Relaxed crystal structures

NaLiAu2Si2 (Imm2), relaxed in r2SCAN:
{"group": "Imm2", "cell": {"a": 4.199, "b": 6.955, "c": 7.36}, "sites": [["Na", "2a", 0, 0, 0], ["Li", "2b", 0, 0.5, 0.1022], ["Au", "4d", 0, 0.2775, 0.7103], ["Si", "4d", 0, 0.1722, 0.3895]]}

Na2Au (I4/mcm), relaxed in r2SCAN:
{"group": "I4/mcm", "cell": {"a": 7.312, "c": 5.594}, "sites": [["Au", "4a", 0, 0, 0.25], ["Na", "8h", 0.1741, 0.6741, 0]]}

NaSi6 (Cmcm), relaxed in r2SCAN:
{"group": "Cmcm", "cell": {"a": 4.083, "b": 10.589, "c": 12.329}, "sites": [["Na", "4c", 0, 0.2873, 0.25], ["Si", "8f", 0, 0.2442, 0.5493], ["Si", "8f", 0, 0.5671, 0.3459], ["Si", "8f", 0, 0.027, 0.5942]]}

Li2Si (R-3m), relaxed in r2SCAN:
{"group": "R-3m", "cell": {"a": 4.343, "c": 18.48}, "sites": [["Si", "6c", 0, 0, 0.0613], ["Li", "6c", 0, 0, 0.2052], ["Li", "6c", 0, 0, 0.3552]]}

NaLi2 (P63/mmc), relaxed in r2SCAN:
{"group": "P6_3/mmc", "cell": {"a": 6.082, "c": 10.141}, "sites": [["Na", "4f", "1/3", "2/3", 0.0624], ["Li", "2a", 0, 0, 0], ["Li", "6h", 0.8328, 0.6656, 0.25]]}

NaLi7 (Fm-3m), relaxed in r2SCAN:
{"group": "Fm-3m", "cell": {"a": 9.036}, "sites": [["Na", "4a", 0, 0, 0], ["Li", "4b", 0.5, 0.5, 0.5], ["Li", "24d", 0, 0.25, 0.25]]}

Li3Au (Fm-3m), relaxed in PBE:
{"group": "Fm-3m", "cell": {"a": 6.297}, "sites": [["Au", "4a", 0, 0, 0], ["Li", "4b", 0.5, 0.5, 0.5], ["Li", "8c", 0.25, 0.25, 0.25]]}

Na3Li (Pm-3n), relaxed in r2SCAN:
{"group": "Pm-3n", "cell": {"a": 6.457}, "sites": [["Li", "2a", 0, 0, 0], ["Na", "6c", 0.25, 0, 0.5]]}

Na3Li (Cmmm), relaxed in r2SCAN:
{"group": "Cmmm", "cell": {"a": 10.256, "b": 7.229, "c": 3.621}, "sites": [["Li", "2a", 0, 0, 0], ["Na", "2b", 0.5, 0, 0], ["Na", "4f", 0.25, 0.25, 0.5]]}

Na7Li (P-6m2), relaxed in r2SCAN:
{"group": "P-6m2", "cell": {"a": 7.413, "c": 5.993}, "sites": [["Li", "1a", 0, 0, 0], ["Na", "3j", 0.4998, 0.5002, 0], ["Na", "3k", 0.1625, 0.8375, 0.5], ["Na", "1f", "2/3", "1/3", 0.5]]}

Na5Li (P-62m), relaxed in r2SCAN:
{"group": "P-62m", "cell": {"a": 6.362, "c": 5.983}, "sites": [["Li", "1a", 0, 0, 0], ["Na", "2c", "1/3", "2/3", 0], ["Na", "3g", 0.3229, 0, 0.5]]}

Na7Au (Fm-3m), relaxed in PBE:
{"group": "Fm-3m", "cell": {"a": 9.918}, "sites": [["Au", "4a", 0, 0, 0], ["Na", "4b", 0.5, 0.5, 0.5], ["Na", "24d", 0, 0.25, 0.25]]}

Na4Li (R-3m), relaxed in r2SCAN:
{"group": "R-3m", "cell": {"a": 3.666, "c": 44.305}, "sites": [["Li", "3a", 0, 0, 0], ["Na", "6c", 0, 0, 0.2018], ["Na", "6c", 0, 0, 0.3944]]}

Na7Li (Pm-3), relaxed in r2SCAN:
{"group": "Pm-3", "cell": {"a": 6.594}, "sites": [["Li", "1a", 0, 0, 0], ["Na", "1b", 0.5, 0.5, 0.5], ["Na", "6f", 0.2456, 0, 0.5]]}

Na5Li (P-6m2), relaxed in r2SCAN:
{"group": "P-6m2", "cell": {"a": 3.682, "c": 17.851}, "sites": [["Li", "1a", 0, 0, 0], ["Na", "2h", "1/3", "2/3", 0.1524], ["Na", "2g", 0, 0, 0.327], ["Na", "1d", "1/3", "2/3", 0.5]]}
